Relaxed structures from a DFT study of gaseous YI2; name: yttrium diiodide

They can include metastable forms and fragments. An ion may have rearranged or come apart. Learned potentials proposed many of the starting structures.

The neutral form of YI2 (2 I and 1 Y atoms, doublet), relaxed in ωB97X-D3(BJ):
3
pbc="F F F"
Y -0.254 -0.523 0.296
I 2.401 -0.248 0.904
I -2.147 0.771 -1.2

The cation of YI2 (2 I and 1 Y atoms, charge +1, singlet), relaxed in ωB97X-D3(BJ):
3
pbc="F F F"
Y -0.427 -0.6 0.625
I 2.186 -0.141 0.612
I -1.759 0.741 -1.238

The anion of YI2 (2 I and 1 Y atoms, charge -1, singlet), relaxed in ωB97X-D3(BJ):
3
pbc="F F F"
Y 0 0 0
I 2.498 -0.559 1.157
I -2.498 0.559 -1.157
